Relaxed structures from a DFT study of one Bi atom on free-standing monolayer 1H-WSe2 with O in place of one Se of the upper face

They can include metastable forms and reference structures, such as a clean host or a free molecule. Learned potentials proposed many of the starting structures, and made any amorphous part.

A slab (BiOSe53W27, net moment 1 μB), relaxed in r2SCAN+rVV10:
82
Lattice="14.8463 8.5715 0 -14.8463 8.5715 0 0 0 17" pbc="T T F"
Se 0.018 0.01 5.146
Se -4.939 2.869 5.398
Se -1.644 2.859 5.354
Se 1.678 2.859 5.356
Se 4.973 2.872 5.396
Se -9.878 5.723 5.386
Se -6.582 5.726 5.412
Se -3.284 5.719 5.406
Se 0.017 5.729 5.386
Se 3.318 5.721 5.405
Se 6.617 5.728 5.413
Se 9.911 5.724 5.388
Se -11.533 8.596 5.356
Se -8.234 8.584 5.405
Se -4.932 8.58 5.416
Se -1.635 8.58 5.411
Se 1.667 8.581 5.411
Se 4.963 8.582 5.415
Se 8.268 8.585 5.406
Se 11.566 8.595 5.357
Se -6.581 11.437 5.41
Se -3.277 11.439 5.404
Se 0.015 11.433 5.397
Se 3.31 11.441 5.405
Se 6.613 11.439 5.41
Se -1.621 14.293 5.359
Se 1.651 14.292 5.357
W -1.529 0.906 6.95
W 1.566 0.905 6.954
W 0.017 3.797 7.022
W -11.551 6.689 7.022
W 11.583 6.689 7.027
W 0.016 15.367 6.956
W -6.581 3.818 7.074
W -3.274 3.796 7.055
W 3.308 3.798 7.054
W 6.615 3.819 7.074
W -8.243 6.679 7.068
W -4.93 6.671 7.078
W -1.629 6.665 7.067
W 1.663 6.666 7.067
W 4.963 6.673 7.078
W 8.277 6.68 7.071
W -9.904 9.538 7.054
W -6.588 9.533 7.077
W -3.28 9.538 7.077
W 0.016 9.536 7.073
W 3.312 9.54 7.077
W 6.618 9.536 7.074
W 9.937 9.537 7.058
W -4.924 12.397 7.064
W -1.619 12.41 7.056
W 1.65 12.41 7.055
W 4.956 12.401 7.067
O 0.017 0.012 7.987
Se -1.589 2.777 8.677
Se 1.625 2.777 8.676
Se -4.916 2.857 8.732
Se 4.95 2.858 8.729
Se -9.917 5.745 8.718
Se -6.59 5.726 8.738
Se -3.271 5.697 8.732
Se 0.017 5.684 8.718
Se 3.304 5.698 8.732
Se 6.623 5.726 8.74
Se -11.63 8.591 8.677
Se -8.261 8.585 8.732
Se -4.932 8.581 8.742
Se -1.631 8.573 8.737
Se 1.663 8.574 8.737
Se 4.964 8.583 8.742
Se 8.289 8.588 8.733
Se 11.667 8.593 8.677
Se -6.576 11.444 8.737
Se 6.608 11.445 8.737
Se -3.266 11.461 8.732
Se 0.016 11.458 8.729
Se 3.297 11.463 8.732
Se -4.897 14.312 8.719
Se -1.576 14.378 8.681
Se 1.608 14.379 8.678
Bi 10.063 7.696 11.854

A slab (BiOSe53W27, net moment 1 μB), relaxed in r2SCAN+rVV10:
82
Lattice="14.8463 8.5715 0 -14.8463 8.5715 0 0 0 17" pbc="T T F"
Se -0.001 0.023 5.539
Se -1.662 2.873 5.748
Se 1.659 2.873 5.748
Se -11.549 8.608 5.748
Se 11.547 8.608 5.748
Se -1.639 14.303 5.748
Se 1.637 14.303 5.748
Se -4.957 2.884 5.79
Se 4.955 2.884 5.79
Se -9.896 5.736 5.783
Se -6.6 5.74 5.806
Se -3.302 5.734 5.799
Se -0.001 5.74 5.783
Se 3.3 5.734 5.799
Se 6.598 5.74 5.806
Se 9.894 5.736 5.783
Se -8.251 8.598 5.8
Se -4.95 8.594 5.812
Se -1.653 8.593 5.806
Se 1.651 8.593 5.806
Se 4.948 8.594 5.812
Se 8.249 8.598 5.8
Se -0.001 11.443 5.79
Se -6.597 11.451 5.806
Se -3.296 11.452 5.8
Se 3.294 11.452 5.8
Se 6.595 11.451 5.806
W -1.552 0.918 7.343
W 1.55 0.918 7.343
W -0.001 15.375 7.343
W -3.292 3.81 7.447
W -0.001 3.807 7.418
W 3.29 3.81 7.447
W -11.571 6.703 7.418
W 11.568 6.703 7.418
W -9.923 9.551 7.447
W 9.92 9.551 7.447
W -1.636 12.423 7.447
W 1.633 12.423 7.447
W -6.599 3.832 7.468
W 6.596 3.832 7.468
W -8.261 6.693 7.463
W -4.947 6.684 7.473
W -1.647 6.678 7.463
W 1.645 6.678 7.463
W 4.945 6.684 7.473
W 8.259 6.693 7.463
W -6.605 9.547 7.473
W -0.001 9.548 7.468
W 6.603 9.547 7.473
W -3.297 9.552 7.473
W 3.295 9.552 7.473
W -4.941 12.413 7.463
W 4.939 12.413 7.463
O -0.001 0.023 8.379
Se -1.608 2.785 9.073
Se 1.605 2.785 9.073
Se -4.933 2.87 9.122
Se 4.931 2.87 9.122
Se -6.608 5.739 9.133
Se -3.289 5.708 9.126
Se -0.001 5.695 9.113
Se 3.287 5.708 9.126
Se 6.606 5.739 9.133
Se -9.935 5.758 9.113
Se 9.933 5.758 9.113
Se -11.652 8.605 9.073
Se -8.28 8.599 9.126
Se -4.95 8.594 9.137
Se -1.648 8.586 9.133
Se 1.645 8.586 9.133
Se 4.948 8.594 9.137
Se 8.277 8.599 9.126
Se 11.65 8.605 9.073
Se -6.594 11.458 9.133
Se -3.281 11.476 9.126
Se -0.001 11.471 9.122
Se 3.279 11.476 9.126
Se 6.592 11.458 9.133
Se -1.59 14.393 9.073
Se 1.588 14.393 9.073
Bi -0.001 0.027 11.461

A slab (BiOSe53W27, net moment 1 μB), relaxed in r2SCAN+rVV10:
82
Lattice="14.8463 8.5715 0 -14.8463 8.5715 0 0 0 17" pbc="T T F"
Bi 14.828 8.563 5.409
Se 14.837 8.575 8.035
Se -1.668 2.84 8.21
Se 1.663 2.848 8.205
Se 4.955 2.861 8.248
Se -9.899 5.714 8.239
Se -0.003 5.71 8.242
Se 9.899 5.718 8.242
Se -11.548 8.586 8.2
Se 11.553 8.595 8.211
Se -0.001 11.42 8.248
Se -1.634 14.278 8.207
Se 1.634 14.278 8.201
Se -4.958 2.861 8.251
Se -6.601 5.716 8.261
Se -3.303 5.708 8.257
Se 3.301 5.711 8.253
Se 6.599 5.717 8.26
Se -8.251 8.575 8.254
Se -4.95 8.571 8.267
Se -1.652 8.568 8.26
Se 1.65 8.568 8.26
Se 4.948 8.572 8.267
Se 8.251 8.577 8.257
Se -6.596 11.429 8.259
Se -3.296 11.428 8.254
Se 3.293 11.428 8.254
Se 6.595 11.429 8.261
W -1.582 0.914 9.837
W -13.267 9.474 9.813
W 0.009 15.323 9.817
W -6.602 3.811 9.925
W -3.291 3.789 9.91
W -0.005 3.775 9.878
W 3.288 3.791 9.904
W 6.599 3.81 9.923
W -11.577 6.683 9.873
W -8.26 6.672 9.918
W -4.949 6.661 9.928
W -1.649 6.655 9.919
W 1.647 6.655 9.917
W 4.946 6.661 9.927
W 8.258 6.671 9.919
W 11.574 6.687 9.879
W -9.922 9.523 9.905
W -6.605 9.526 9.927
W -3.296 9.528 9.927
W -0.001 9.522 9.923
W 3.293 9.528 9.927
W 6.603 9.525 9.929
W 9.919 9.526 9.91
W -4.94 12.388 9.917
W -1.639 12.398 9.905
W 1.638 12.402 9.906
W 4.938 12.388 9.918
O 0.001 -0.001 10.802
Se -1.615 2.78 11.549
Se 1.611 2.772 11.535
Se -11.64 8.58 11.538
Se 11.631 8.579 11.548
Se -1.597 14.36 11.536
Se 1.596 14.36 11.54
Se -4.937 2.85 11.581
Se 4.933 2.848 11.576
Se -9.936 5.736 11.565
Se -6.61 5.717 11.589
Se -3.291 5.691 11.585
Se 0 5.671 11.566
Se 3.288 5.689 11.583
Se 6.606 5.716 11.588
Se 9.934 5.735 11.567
Se -8.276 8.576 11.582
Se -4.95 8.572 11.591
Se -1.648 8.563 11.588
Se 1.645 8.562 11.588
Se 4.947 8.571 11.591
Se 8.272 8.575 11.585
Se -6.593 11.436 11.588
Se -0.001 11.446 11.577
Se 3.281 11.449 11.583
Se 6.59 11.436 11.589
Se -3.284 11.45 11.583

A slab (BiOSe53W27, net moment 1 μB), relaxed in r2SCAN+rVV10:
82
Lattice="14.8463 8.5715 0 -14.8463 8.5715 0 0 0 17" pbc="T T F"
Bi 1.657 14.191 5.515
Se 14.842 8.571 7.89
Se 1.661 2.842 8.103
Se -4.958 2.861 8.136
Se -1.663 2.851 8.095
Se -9.901 5.719 8.128
Se -3.303 5.711 8.146
Se 0 5.718 8.126
Se 3.3 5.708 8.145
Se 9.895 5.714 8.13
Se -11.548 8.579 8.102
Se 8.25 8.576 8.145
Se 11.548 8.585 8.101
Se -9.892 11.43 8.14
Se -3.292 11.433 8.149
Se -0.002 11.417 8.131
Se 3.297 11.424 8.142
Se -1.634 14.285 8.093
Se -6.601 5.719 8.155
Se 6.598 5.715 8.153
Se -8.253 8.574 8.153
Se -4.95 8.573 8.158
Se -1.653 8.569 8.151
Se 1.651 8.57 8.156
Se 4.95 8.568 8.156
Se -6.596 11.427 8.153
Se 6.591 11.432 8.156
Se 1.638 14.285 8.162
W -1.551 0.902 9.697
W -13.297 9.459 9.703
W -0.038 15.369 9.712
W -6.597 3.811 9.815
W -3.293 3.788 9.795
W -0.004 3.787 9.763
W 3.291 3.788 9.797
W 6.598 3.808 9.816
W -11.529 6.697 9.793
W -8.263 6.665 9.815
W -4.947 6.664 9.82
W -1.646 6.655 9.808
W 1.645 6.652 9.809
W 4.944 6.66 9.819
W 8.259 6.672 9.809
W -9.926 9.528 9.802
W -6.603 9.525 9.822
W -3.296 9.527 9.819
W -0.007 9.527 9.816
W 3.302 9.528 9.82
W 6.603 9.521 9.819
W 9.917 9.529 9.796
W -4.943 12.392 9.81
W -1.626 12.407 9.796
W 1.632 12.359 9.802
W 4.933 12.398 9.812
W -3.276 15.246 9.769
O -0.008 0.014 10.739
Se -1.61 2.771 11.42
Se 1.605 2.768 11.418
Se -11.646 8.593 11.439
Se 11.644 8.583 11.418
Se -1.601 14.364 11.437
Se 1.592 14.361 11.403
Se -4.934 2.849 11.471
Se 4.933 2.851 11.473
Se -9.919 5.729 11.484
Se -6.603 5.716 11.481
Se -3.288 5.688 11.472
Se -0.001 5.673 11.46
Se 3.287 5.687 11.475
Se 6.606 5.716 11.479
Se 9.93 5.736 11.461
Se -8.276 8.576 11.476
Se -4.948 8.573 11.485
Se -1.649 8.561 11.48
Se 1.646 8.563 11.476
Se 4.95 8.568 11.485
Se 8.275 8.576 11.475
Se -6.592 11.436 11.482
Se -0.006 11.44 11.481
Se 3.287 11.444 11.482
Se 6.591 11.435 11.476
Se -3.279 11.454 11.469

A slab (BiOSe53W27, net moment 1 μB), relaxed in r2SCAN+rVV10:
82
Lattice="14.8463 8.5715 0 -14.8463 8.5715 0 0 0 17" pbc="T T F"
Bi -0.002 2.335 5.189
Se -0.001 17.133 8.212
Se -1.666 2.844 8.427
Se 1.664 2.844 8.427
Se -11.551 8.58 8.422
Se 11.549 8.58 8.422
Se -1.636 14.275 8.425
Se 1.634 14.275 8.425
Se -6.6 5.711 8.48
Se -3.303 5.704 8.474
Se -0.001 5.712 8.451
Se 3.301 5.704 8.474
Se 6.598 5.711 8.48
Se -8.252 8.57 8.474
Se -4.951 8.566 8.485
Se -1.653 8.564 8.479
Se 1.651 8.564 8.479
Se 4.948 8.566 8.485
Se 8.25 8.57 8.474
Se -9.892 11.428 8.465
Se -6.598 11.422 8.48
Se -3.296 11.424 8.473
Se -0.001 11.415 8.464
Se 3.294 11.424 8.473
Se 6.595 11.422 8.48
Se 9.89 11.428 8.465
Se -4.953 14.278 8.455
Se 4.951 14.278 8.455
W -13.3 9.46 10.02
W 13.298 9.46 10.02
W -0.001 15.349 10.026
W -3.295 3.783 10.127
W -0.001 3.779 10.088
W 3.292 3.783 10.127
W -1.647 6.648 10.135
W 1.645 6.648 10.135
W -8.261 6.664 10.136
W -4.948 6.657 10.147
W 4.945 6.657 10.147
W 8.259 6.664 10.136
W -9.923 9.523 10.122
W -6.606 9.519 10.146
W -3.298 9.523 10.146
W -0.001 9.519 10.141
W 3.295 9.523 10.146
W 6.603 9.519 10.146
W 9.921 9.523 10.122
W -8.25 12.375 10.142
W -4.941 12.384 10.136
W -1.636 12.393 10.123
W 1.633 12.393 10.123
W 4.939 12.384 10.136
W 8.247 12.375 10.142
W -3.279 15.244 10.09
W 3.277 15.244 10.09
O -0.001 17.138 11.055
Se -1.607 2.76 11.745
Se 1.605 2.76 11.745
Se -11.65 8.575 11.744
Se 11.648 8.575 11.744
Se -1.594 14.361 11.746
Se 1.592 14.361 11.746
Se -6.609 5.711 11.806
Se -3.289 5.684 11.802
Se -0.001 5.666 11.785
Se 3.287 5.684 11.802
Se 6.606 5.711 11.806
Se -8.279 8.57 11.8
Se -4.95 8.567 11.811
Se -1.648 8.557 11.805
Se 1.645 8.557 11.805
Se 4.948 8.566 11.811
Se 8.277 8.57 11.8
Se -9.913 11.413 11.799
Se -6.593 11.43 11.806
Se -3.282 11.446 11.8
Se -0.001 11.441 11.797
Se 3.28 11.446 11.8
Se 6.591 11.43 11.806
Se 9.911 11.413 11.799
Se -4.914 14.301 11.786
Se 4.911 14.301 11.786

A slab (BiOSe53W27, net moment 1 μB), relaxed in r2SCAN+rVV10:
82
Lattice="14.8463 8.5715 0 -14.8463 8.5715 0 0 0 17" pbc="T T F"
Se 0.371 16.838 6.555
Se -11.302 8.463 6.812
Se -0.012 5.852 6.942
Se -3.317 5.998 6.906
Se 8.036 8.437 6.897
Se 1.824 14.13 6.854
Se 5.081 14.198 6.937
Se -1.628 14.282 6.943
Se 1.647 2.809 6.983
Se -1.743 3.187 6.959
Se 6.526 5.641 6.994
Se -6.534 5.701 6.987
Se 3.26 5.673 6.996
Se 9.833 5.689 6.981
Se -8.159 8.55 6.966
Se 4.893 8.508 6.99
Se 11.366 8.5 7.002
Se 1.651 8.586 6.979
Se -4.939 8.672 6.988
Se -1.633 8.685 6.989
Se -9.904 11.388 6.972
Se -6.612 11.439 6.978
Se 0.031 11.444 6.964
Se 3.37 11.36 6.951
Se 6.65 11.368 6.985
Se -3.296 11.482 6.992
Se 9.957 11.377 7.077
W -12.892 9.25 8.503
W 0.219 15.086 8.497
Bi -0.634 0.999 8.589
W 3.288 3.746 8.642
W 0.017 4.032 8.643
W -11.423 6.6 8.556
W -8.178 6.641 8.633
W -9.835 9.455 8.617
W 1.745 12.337 8.609
W 5.004 12.315 8.631
W -1.608 12.428 8.63
W -3.333 15.142 8.642
W -3.326 4.298 8.678
W 4.896 6.611 8.666
W 8.148 6.609 8.668
W 1.628 6.697 8.657
W -4.947 6.786 8.667
W -1.654 6.805 8.666
W 9.508 9.255 8.675
W 3.294 9.501 8.653
W 6.532 9.454 8.666
W -6.586 9.563 8.657
W -3.286 9.604 8.665
W 0.031 9.575 8.651
W 11.763 10.345 8.686
W -8.278 12.324 8.657
W -4.982 12.39 8.659
W 8.256 12.371 8.665
O 0.541 16.702 9.692
Se 1.618 2.696 10.228
Se -1.526 14.376 10.235
Se 3.248 5.648 10.318
Se 6.523 5.63 10.336
Se -6.567 5.715 10.325
Se 9.855 5.689 10.332
Se -11.424 8.446 10.309
Se -8.205 8.544 10.309
Se 4.879 8.516 10.336
Se 11.371 8.477 10.331
Se 1.649 8.595 10.33
Se -4.948 8.679 10.341
Se -1.621 8.695 10.335
Se -9.926 11.354 10.306
Se -6.615 11.436 10.339
Se 3.346 11.402 10.312
Se 6.619 11.39 10.325
Se 9.946 11.386 10.28
Se -3.269 11.509 10.316
Se 0.05 11.484 10.296
Se 1.777 14.231 10.255
Se 5.015 14.234 10.274
Se -1.724 3.199 10.366
Se -0.002 5.835 10.368
Se -3.319 6.009 10.436
Se 8.027 8.435 10.445

A slab (BiOSe53W27, net moment 1 μB), relaxed in r2SCAN+rVV10:
82
Lattice="14.8463 8.5715 0 -14.8463 8.5715 0 0 0 17" pbc="T T F"
Bi 13.171 9.507 6.02
Se 0.495 16.816 6.812
Se 11.069 8.155 7.186
Se -1.565 3.503 7.272
Se -11.391 8.556 7.442
Se -1.606 14.176 7.416
Se -4.755 2.761 7.47
Se 1.687 2.832 7.47
Se 0.069 5.945 7.546
Se -3.33 5.975 7.511
Se 8.031 8.48 7.488
Se -5.083 14.117 7.526
Se 1.724 14.153 7.459
Se 5.017 14.243 7.521
Se -6.548 5.707 7.569
Se 3.296 5.722 7.607
Se 6.537 5.664 7.61
Se 4.898 8.546 7.626
Se -8.196 8.558 7.581
Se -4.955 8.633 7.635
Se 1.676 8.616 7.636
Se -1.636 8.657 7.63
Se -9.872 11.424 7.564
Se -6.626 11.388 7.619
Se -3.308 11.411 7.611
Se 0.03 11.392 7.581
Se 3.339 11.389 7.58
Se 6.635 11.394 7.565
W -2.644 1.528 8.552
W -13.215 9.355 8.979
W 0.038 15.277 8.96
W 0.097 3.979 9.1
W -3.251 4.1 9.123
W -11.518 6.652 9.12
W 9.701 9.345 9.103
W -3.315 15.062 9.055
W -6.525 3.769 9.194
W 3.298 3.761 9.209
W -8.225 6.641 9.224
W 8.203 6.636 9.229
W -9.874 9.512 9.212
W -1.61 12.4 9.21
W 1.686 12.36 9.222
W 4.982 12.369 9.223
W 4.926 6.641 9.293
W -4.949 6.716 9.276
W -1.649 6.744 9.26
W 1.675 6.712 9.293
W -6.613 9.521 9.301
W 3.309 9.542 9.304
W 6.571 9.497 9.26
W -3.292 9.557 9.308
W 0.025 9.556 9.301
W -8.268 12.344 9.282
W -4.981 12.343 9.278
O -14.786 8.552 9.71
Se -1.601 2.783 10.502
Se 11.661 8.566 10.475
Se 1.56 2.679 10.725
Se 10.004 11.363 10.749
Se -1.554 14.425 10.747
Se -11.642 8.554 10.774
Se 1.595 14.384 10.755
Se 3.28 5.639 10.935
Se -6.586 5.653 10.887
Se 0.006 5.719 10.912
Se 6.593 5.685 10.939
Se -8.283 8.527 10.922
Se 8.222 8.531 10.935
Se -9.944 11.382 10.913
Se 6.662 11.44 10.88
Se -3.259 11.491 10.934
Se 0.023 11.494 10.921
Se 3.331 11.479 10.932
Se -4.914 14.301 10.866
Se 4.929 14.294 10.856
Se -3.291 5.778 10.961
Se -4.956 8.595 10.971
Se -1.631 8.611 10.967
Se 1.667 8.598 10.98
Se 4.946 8.559 10.961
Se -6.618 11.419 10.971

A slab (BiOSe53W27, net moment 1 μB), relaxed in r2SCAN+rVV10:
82
Lattice="14.8463 8.5715 0 -14.8463 8.5715 0 0 0 17" pbc="T T F"
Se -0.088 0.05 6.609
Se -4.975 2.872 6.639
Se -1.67 2.876 6.636
Se 1.641 2.918 6.566
Se 4.946 2.887 6.606
Se -6.643 5.724 6.649
Se -3.334 5.715 6.62
Se -0.024 5.729 6.608
Se 3.292 5.746 6.601
Se 6.588 5.742 6.598
Se 9.872 5.727 6.608
Se -8.256 8.569 6.634
Se -4.974 8.563 6.61
Se -1.679 8.566 6.598
Se 1.637 8.583 6.602
Se 4.943 8.596 6.61
Se 8.229 8.601 6.62
Se 11.52 8.579 6.636
Se -6.615 11.433 6.602
Se -3.33 11.418 6.601
Se -0.028 11.415 6.606
Se 3.297 11.436 6.634
Se 6.567 11.462 6.649
Se -1.707 14.261 6.566
Se -9.955 5.747 6.669
Se -11.505 8.614 6.653
Se 1.634 14.227 6.653
W -1.674 0.966 8.289
W 1.648 1.12 8.299
W -6.621 3.822 8.312
W -3.321 3.827 8.297
W 0.013 3.832 8.28
W 3.284 3.843 8.266
W 6.592 3.842 8.266
W -8.289 6.677 8.325
W -4.973 6.676 8.294
W -1.679 6.675 8.275
W 1.633 6.684 8.266
W 4.942 6.691 8.27
W 8.226 6.687 8.275
W -6.603 9.532 8.282
W -3.324 9.516 8.27
W -0.032 9.512 8.266
W 3.289 9.523 8.282
W 6.578 9.539 8.294
W 9.871 9.534 8.297
W -9.856 9.584 8.296
W 1.618 12.314 8.296
W -4.973 12.386 8.266
W -1.687 12.376 8.267
W 4.919 12.411 8.325
W -3.313 15.215 8.28
W -0.147 15.155 8.299
W -11.554 6.67 8.392
O -13.342 7.702 8.529
Se 4.955 2.922 9.942
Se -0.017 5.742 9.937
Se 3.29 5.747 9.932
Se 6.585 5.737 9.939
Se 9.865 5.715 9.937
Se -1.677 8.571 9.94
Se 1.626 8.575 9.937
Se -6.614 11.447 9.937
Se -3.332 11.42 9.932
Se -0.053 11.39 9.942
Se -4.963 2.865 9.968
Se -1.646 2.883 9.953
Se 1.655 2.95 9.989
Se -9.914 5.723 10.035
Se -6.616 5.729 9.974
Se -3.317 5.729 9.958
Se -8.236 8.603 9.968
Se -4.962 8.582 9.952
Se 4.933 8.577 9.952
Se 8.226 8.579 9.957
Se 11.526 8.555 9.953
Se -11.443 8.706 10.036
Se 3.277 11.401 9.968
Se 6.577 11.436 9.974
Se 1.585 14.128 10.036
Se -1.729 14.234 9.99
Bi -0.062 0.035 10.434

A slab (BiOSe53W27, net moment 1 μB), relaxed in r2SCAN+rVV10:
82
Lattice="14.8463 8.5715 0 -14.8463 8.5715 0 0 0 17" pbc="T T F"
Se -2.161 13.967 6.435
Se 0.084 0.256 6.481
Se 1.676 3.205 6.55
Se -1.664 2.957 6.685
Se -0.034 5.861 6.739
Se -11.595 8.554 6.744
Se 1.868 14.196 6.739
Se 5.159 14.158 6.687
Se 4.911 2.867 6.753
Se 9.689 5.627 6.779
Se -6.541 5.651 6.792
Se -3.306 5.721 6.781
Se 6.52 5.709 6.794
Se 3.295 5.842 6.764
Se -8.281 8.524 6.778
Se -5.019 8.512 6.788
Se 8.27 8.538 6.812
Se 11.611 8.502 6.84
Se -1.699 8.606 6.79
Se 4.961 8.6 6.809
Se 1.63 8.651 6.807
Se -3.459 11.307 6.81
Se -6.701 11.367 6.79
Se 3.345 11.412 6.803
Se 6.66 11.361 6.813
Se 9.929 11.373 6.8
Se -0.055 11.465 6.84
W 1.605 1.46 8.247
W -1.491 1.102 8.334
W 1.373 16.138 8.275
W -3.267 3.81 8.437
W 0.007 3.939 8.362
W 3.271 3.913 8.399
W -11.185 6.461 8.423
W -1.679 6.707 8.446
W 1.625 6.737 8.441
W -9.938 9.529 8.411
W 6.514 3.79 8.453
W -8.193 6.603 8.456
W -4.948 6.628 8.466
W 8.144 6.634 8.479
W 4.918 6.706 8.469
W -3.399 9.437 8.473
W -6.669 9.465 8.462
W 3.316 9.546 8.482
W 6.632 9.485 8.488
W 9.943 9.477 8.467
W -0.056 9.551 8.473
W -5.094 12.306 8.476
W -1.859 12.273 8.489
W 1.688 12.321 8.468
W 5.03 12.347 8.475
W 8.298 12.333 8.474
Bi -0.857 14.87 8.521
W -3.535 15.041 8.474
O 0.184 0.399 9.32
Se 11.725 8.529 10.021
Se -11.725 8.578 9.956
Se 4.855 2.845 10.089
Se -1.572 2.883 10.082
Se 1.614 3.045 10.119
Se -6.55 5.661 10.142
Se -3.283 5.694 10.123
Se 6.506 5.687 10.143
Se -0.024 5.779 10.093
Se 3.263 5.775 10.114
Se -8.331 8.539 10.109
Se -5.031 8.507 10.149
Se -1.695 8.575 10.141
Se 1.622 8.613 10.127
Se -3.471 11.292 10.15
Se -6.726 11.362 10.14
Se 9.967 11.38 10.123
Se -0.044 11.457 10.118
Se 1.812 14.306 10.081
Se -9.725 5.625 10.22
Se 9.69 5.626 10.175
Se 8.291 8.539 10.15
Se 4.954 8.583 10.156
Se 3.336 11.432 10.155
Se 6.661 11.376 10.15
Se -2.181 13.939 10.565

A slab (BiOSe53W27, net moment 1 μB), relaxed in r2SCAN+rVV10:
82
Lattice="14.8463 8.5715 0 -14.8463 8.5715 0 0 0 17" pbc="T T F"
Bi 12.805 7.392 5.187
Se 0.006 0.004 8.214
Se -1.658 2.85 8.424
Se 1.664 2.849 8.427
Se -11.548 8.589 8.427
Se 11.549 8.591 8.429
Se -1.633 14.279 8.429
Se 1.639 14.283 8.424
Se -4.954 2.863 8.467
Se 4.958 2.863 8.466
Se -9.891 5.715 8.457
Se -6.596 5.719 8.482
Se -3.298 5.712 8.476
Se 0.003 5.72 8.457
Se 3.303 5.712 8.475
Se 6.601 5.719 8.481
Se 9.898 5.715 8.453
Se -8.248 8.577 8.475
Se -4.946 8.573 8.487
Se -1.649 8.572 8.482
Se 1.654 8.572 8.482
Se 4.951 8.574 8.487
Se 8.253 8.579 8.476
Se -6.593 11.43 8.481
Se -3.291 11.43 8.476
Se 0.002 11.423 8.467
Se 3.297 11.432 8.476
Se 6.599 11.43 8.482
W -1.545 0.895 10.022
W 1.551 0.896 10.028
W 0.002 15.358 10.022
W -6.595 3.812 10.145
W -3.288 3.788 10.125
W 0.003 3.788 10.092
W 3.294 3.79 10.124
W 6.6 3.811 10.143
W -11.565 6.681 10.092
W -8.257 6.672 10.138
W -4.943 6.663 10.148
W -1.643 6.657 10.138
W 1.649 6.657 10.138
W 4.949 6.664 10.148
W 8.263 6.672 10.137
W 11.571 6.681 10.091
W -9.918 9.53 10.124
W -6.601 9.526 10.148
W -3.294 9.53 10.149
W 0.003 9.527 10.145
W 3.298 9.531 10.148
W 6.606 9.526 10.149
W 9.921 9.531 10.129
W -4.937 12.392 10.137
W -1.632 12.398 10.129
W 1.636 12.402 10.125
W 4.943 12.392 10.138
O 0.002 0.002 11.057
Se -1.604 2.767 11.746
Se 1.61 2.77 11.748
Se -11.643 8.582 11.748
Se 11.651 8.582 11.748
Se -1.589 14.371 11.748
Se 1.594 14.371 11.746
Se -4.93 2.852 11.801
Se 4.936 2.85 11.799
Se -9.931 5.737 11.788
Se -6.604 5.719 11.808
Se -3.285 5.689 11.802
Se 0.003 5.675 11.788
Se 3.291 5.689 11.802
Se 6.61 5.718 11.807
Se 9.937 5.738 11.787
Se -8.274 8.578 11.802
Se -4.947 8.573 11.813
Se -1.644 8.565 11.809
Se 1.65 8.565 11.808
Se 4.951 8.573 11.813
Se 8.278 8.576 11.804
Se -6.59 11.438 11.807
Se 0.004 11.448 11.801
Se 6.595 11.438 11.809
Se -3.281 11.453 11.804
Se 3.283 11.455 11.802

A slab (BiOSe53W27, net moment 1 μB), relaxed in r2SCAN+rVV10:
82
Lattice="14.8463 8.5715 0 -14.8463 8.5715 0 0 0 17" pbc="T T F"
Se -4.97 2.872 6.281
Se 4.932 2.867 6.337
Se -9.884 5.709 6.275
Se -6.593 5.735 6.271
Se 3.277 5.674 6.345
Se 6.593 5.709 6.326
Se -3.299 5.753 6.294
Se 1.631 8.549 6.322
Se 4.924 8.539 6.301
Se -11.54 8.578 6.327
Se -8.231 8.594 6.289
Se -4.931 8.613 6.301
Se -1.645 8.582 6.326
Se 8.216 8.556 6.294
Se -0.015 11.441 6.338
Se 3.29 11.406 6.289
Se 6.585 11.417 6.271
Se -6.587 11.459 6.322
Se -3.273 11.471 6.345
Se 1.649 14.28 6.327
Se 1.626 2.786 6.404
Se -1.672 2.887 6.352
Se -0.001 5.681 6.358
Se 9.928 5.735 6.358
Se 11.512 8.579 6.352
Se -1.598 14.345 6.404
Se -0.084 0.051 6.495
W -6.622 3.825 7.936
W -8.235 6.674 7.941
W 4.951 12.369 7.942
W 3.28 3.782 8.028
W 6.598 3.811 7.994
W -3.353 3.865 7.963
W -11.504 6.644 7.97
W 4.935 6.649 7.99
W -4.955 6.697 7.953
W -1.659 6.677 7.991
W 1.646 6.657 8.007
W 8.236 6.673 7.991
W -9.862 9.519 7.982
W -6.587 9.542 7.968
W -3.289 9.548 7.99
W 0 9.526 7.994
W 3.292 9.508 7.969
W 6.57 9.518 7.953
W 9.825 9.546 7.963
W -4.94 12.392 8.007
W -1.633 12.415 8.028
W 1.674 12.356 7.982
W -1.819 1.052 8.081
W -0.024 3.79 8.051
W 11.554 6.701 8.051
W -13.14 9.418 8.063
W 0.122 15.245 8.063
O -14.147 8.17 9.349
Se -5.009 2.894 9.622
Se -9.855 5.692 9.617
Se -6.603 5.726 9.609
Se -3.337 5.758 9.64
Se -8.213 8.562 9.631
Se -4.948 8.588 9.637
Se 4.937 8.566 9.637
Se 8.193 8.586 9.64
Se 3.327 11.406 9.631
Se 6.588 11.431 9.609
Se 1.621 2.779 9.713
Se -1.753 2.99 9.7
Se -0.01 5.731 9.677
Se 3.292 5.7 9.676
Se 6.591 5.714 9.658
Se 9.88 5.718 9.676
Se -11.429 8.522 9.674
Se -1.651 8.581 9.658
Se 1.652 8.574 9.656
Se 11.382 8.598 9.7
Se -9.886 11.414 9.665
Se -6.597 11.429 9.656
Se -3.289 11.445 9.676
Se 0.02 11.429 9.665
Se 1.754 14.211 9.674
Se -1.594 14.353 9.713
Bi -0.691 0.401 10.729
